Relaxed structures: Pnma BaBr2(001) on Pmc21 ScAlN2(010) [wurtzite (10-10)]

2 cells of BaBr2(001) on 5 of ScAlN2(010), with [010] along [001]; the film is strained by +0.8% and −0.1% in the plane and −0.1% along its normal. The learned potential PET-MAD placed the film on the substrate, for up to three pairs of terminations. DFT then relaxed up to 6 Å on each side of the interface, with the rest of the substrate held and the rest of the film rigid, and the same atoms of each slab alone.

The interface (40 Al, 16 Ba, 32 Br, 80 N and 40 Sc atoms), relaxed in r2SCAN+rVV10:
208
Lattice="0 4.9339 0 -16.6087 0 0 0 0 56" pbc="T T F"
Sc -13.293 4.903 6.943
Sc -9.971 4.903 6.943
Sc -6.649 4.903 6.943
Sc -3.328 4.903 6.943
Sc -0.006 4.903 6.943
N -13.293 2.862 6.968
N -9.972 2.862 6.968
N -6.65 2.862 6.968
N -3.328 2.862 6.968
N -0.006 2.862 6.968
Al -14.954 2.433 7.805
Al -11.633 2.433 7.805
Al -8.311 2.433 7.805
Al -4.989 2.433 7.805
Al -1.667 2.433 7.805
N -14.954 0.511 7.95
N -11.633 0.511 7.95
N -8.311 0.511 7.95
N -4.989 0.511 7.95
N -1.667 0.511 7.95
N -14.953 2.97 9.619
N -11.631 2.97 9.619
N -8.31 2.97 9.619
N -4.988 2.97 9.619
N -1.666 2.97 9.619
Al -14.953 4.844 9.739
Al -11.631 4.844 9.739
Al -8.309 4.844 9.739
Al -4.988 4.844 9.739
Al -1.666 4.844 9.739
N -13.291 0.309 10.644
N -9.97 0.309 10.644
N -6.648 0.309 10.644
N -3.326 0.309 10.644
N -0.005 0.309 10.644
Sc -13.291 2.473 10.691
Sc -9.969 2.473 10.691
Sc -6.647 2.473 10.691
Sc -3.325 2.473 10.691
Sc -0.004 2.473 10.691
Sc -13.287 0.003 12.761
Sc -9.965 0.003 12.761
Sc -6.644 0.003 12.761
Sc -3.322 0.003 12.761
Sc 0 0.003 12.761
N -13.287 2.775 12.809
N -9.965 2.775 12.809
N -6.644 2.775 12.809
N -3.322 2.775 12.809
N 0 2.775 12.809
Al -14.948 2.375 13.736
Al -11.626 2.375 13.736
Al -8.304 2.375 13.736
Al -4.983 2.375 13.736
Al -1.661 2.375 13.736
N -14.948 0.497 13.855
N -11.626 0.497 13.855
N -8.304 0.497 13.855
N -4.983 0.497 13.855
N -1.661 0.497 13.855
N -14.948 2.964 15.507
N -11.626 2.964 15.507
N -8.304 2.964 15.507
N -4.983 2.964 15.507
N -1.661 2.964 15.507
Al -14.948 4.842 15.626
Al -11.626 4.842 15.626
Al -8.304 4.842 15.626
Al -4.983 4.842 15.626
Al -1.661 4.842 15.626
N -13.287 0.308 16.553
N -9.965 0.308 16.553
N -6.644 0.308 16.553
N -3.322 0.308 16.553
N 0 0.308 16.553
Sc -13.287 2.47 16.601
Sc -9.965 2.47 16.601
Sc -6.644 2.47 16.601
Sc -3.322 2.47 16.601
Sc 0 2.47 16.601
Sc -13.287 0.003 18.676
Sc -9.965 0.003 18.676
Sc -6.644 0.003 18.676
Sc -3.322 0.003 18.676
Sc 0 0.003 18.676
N -13.287 2.775 18.724
N -9.965 2.775 18.724
N -6.644 2.775 18.724
N -3.322 2.775 18.724
N 0 2.775 18.724
Al -14.948 2.375 19.651
Al -11.626 2.375 19.651
Al -8.304 2.375 19.651
Al -4.983 2.375 19.651
Al -1.661 2.375 19.651
N -14.948 0.497 19.77
N -11.626 0.497 19.77
N -8.304 0.497 19.77
N -4.983 0.497 19.77
N -1.661 0.497 19.77
N -14.948 2.964 21.422
N -11.626 2.964 21.422
N -8.304 2.964 21.422
N -4.983 2.964 21.422
N -1.661 2.964 21.422
Al -14.948 4.842 21.541
Al -11.626 4.842 21.541
Al -8.304 4.842 21.541
Al -4.983 4.842 21.541
Al -1.661 4.842 21.541
N -13.287 0.308 22.469
N -9.965 0.308 22.469
N -6.644 0.308 22.469
N -3.322 0.308 22.469
N 0 0.308 22.469
Sc -13.287 2.47 22.516
Sc -9.965 2.47 22.516
Sc -6.644 2.47 22.516
Sc -3.322 2.47 22.516
Sc 0 2.47 22.516
Sc -16.597 0.007 24.605
Sc -13.285 0.004 24.589
Sc -9.964 0.006 24.596
Sc -6.642 0 24.573
Sc -3.306 0.002 24.583
N -16.594 2.778 24.643
N -13.288 2.779 24.64
N -9.965 2.779 24.617
N -6.638 2.778 24.622
N -3.307 2.778 24.636
Al -11.613 2.373 25.538
Al -8.31 2.371 25.525
Al -4.979 2.371 25.531
N -4.978 0.496 25.636
Al -14.942 2.374 25.576
Al -1.643 2.37 25.554
N -14.93 0.494 25.689
N -11.635 0.498 25.671
N -8.289 0.497 25.658
N -1.657 0.491 25.681
N -11.593 2.975 27.31
N -8.316 2.977 27.288
N -4.99 2.962 27.321
N -1.632 2.964 27.341
N -14.939 2.964 27.383
Al -4.977 4.863 27.414
Al -14.954 4.881 27.493
Al -11.586 4.884 27.481
Al -8.305 4.883 27.474
Al -1.659 4.879 27.501
N -16.598 0.41 28.304
N -9.946 0.418 28.274
N -3.372 0.35 28.346
Sc -3.308 2.421 28.33
Sc -13.204 2.466 28.332
Sc -6.699 2.452 28.304
N -13.286 0.34 28.445
N -6.588 0.354 28.379
Sc -9.938 2.427 28.447
Sc -0.009 2.436 28.424
Br -8.06 2.897 30.642
Br -11.651 2.654 30.742
Ba -5.173 0.161 30.834
Br -3.048 2.662 30.999
Ba -13.636 0.168 31.188
Br -0.208 0.129 31.739
Br -5.953 2.543 33.2
Br -14.33 2.615 33.192
Ba -9.101 2.595 33.732
Ba -0.999 2.595 33.681
Br -11.26 0.138 33.903
Br -3.3 0.116 34.236
Br -15.699 0.115 35.752
Br -7.394 0.115 35.752
Ba -13.394 2.587 36.256
Ba -5.09 2.587 36.256
Br -10.124 2.584 36.748
Br -1.819 2.584 36.748
Br -12.479 0.134 38.127
Br -4.175 0.134 38.127
Ba -9.206 0.132 38.614
Ba -0.901 0.132 38.614
Br -15.209 2.601 39.121
Br -6.905 2.601 39.121
Br -11.053 2.606 40.708
Br -2.748 2.606 40.708
Ba -13.355 0.137 41.216
Ba -5.051 0.137 41.216
Br -8.322 0.142 41.702
Br -0.018 0.142 41.702
Br -14.274 2.59 43.082
Br -5.969 2.59 43.082
Ba -9.241 2.594 43.571
Ba -0.936 2.594 43.571
Br -11.542 0.124 44.077
Br -3.238 0.124 44.077
Br -15.707 0.124 45.636
Br -7.402 0.124 45.636
Ba -13.443 2.589 46.32
Ba -5.138 2.589 46.32
Br -10.222 2.591 46.6
Br -1.917 2.591 46.6
Br -12.482 0.121 48.283
Ba -9.202 0.126 48.3
Br -4.178 0.121 48.283
Ba -0.898 0.126 48.3
Br -15.608 2.592 49.048
Br -7.304 2.592 49.048

The strained slab of Pnma BaBr2(001) alone (16 Ba and 32 Br atoms), relaxed in r2SCAN+rVV10:
48
Lattice="0 4.9339 0 -16.6087 0 0 0 0 32" pbc="T T F"
Br -11.459 2.589 6.865
Br -3.155 2.589 6.865
Ba -13.355 0.12 7.615
Br -8.333 0.127 7.637
Ba -5.051 0.12 7.615
Br -0.029 0.127 7.637
Br -14.375 2.59 9.314
Br -6.07 2.59 9.314
Ba -9.291 2.593 9.6
Ba -0.986 2.593 9.6
Br -11.557 0.124 10.281
Br -3.253 0.124 10.281
Br -15.7 0.122 11.839
Br -7.396 0.122 11.839
Ba -13.396 2.593 12.343
Ba -5.091 2.593 12.343
Br -10.125 2.591 12.835
Br -1.821 2.591 12.835
Br -12.481 0.141 14.213
Br -4.177 0.141 14.213
Ba -9.207 0.139 14.701
Ba -0.903 0.139 14.701
Br -15.211 2.608 15.207
Br -6.907 2.608 15.207
Br -11.054 2.612 16.795
Br -2.75 2.612 16.795
Ba -13.357 0.144 17.303
Ba -5.053 0.144 17.303
Br -8.324 0.148 17.789
Br -0.019 0.148 17.789
Br -14.275 2.597 19.169
Br -5.971 2.597 19.169
Ba -9.242 2.6 19.658
Ba -0.938 2.6 19.658
Br -11.544 0.131 20.163
Br -3.24 0.131 20.163
Br -15.709 0.131 21.723
Br -7.404 0.131 21.723
Ba -13.445 2.596 22.407
Ba -5.14 2.596 22.407
Br -10.224 2.597 22.687
Br -1.919 2.597 22.687
Br -12.484 0.127 24.369
Ba -9.204 0.133 24.387
Br -4.18 0.127 24.369
Ba -0.9 0.133 24.387
Br -15.61 2.598 25.135
Br -7.306 2.598 25.135
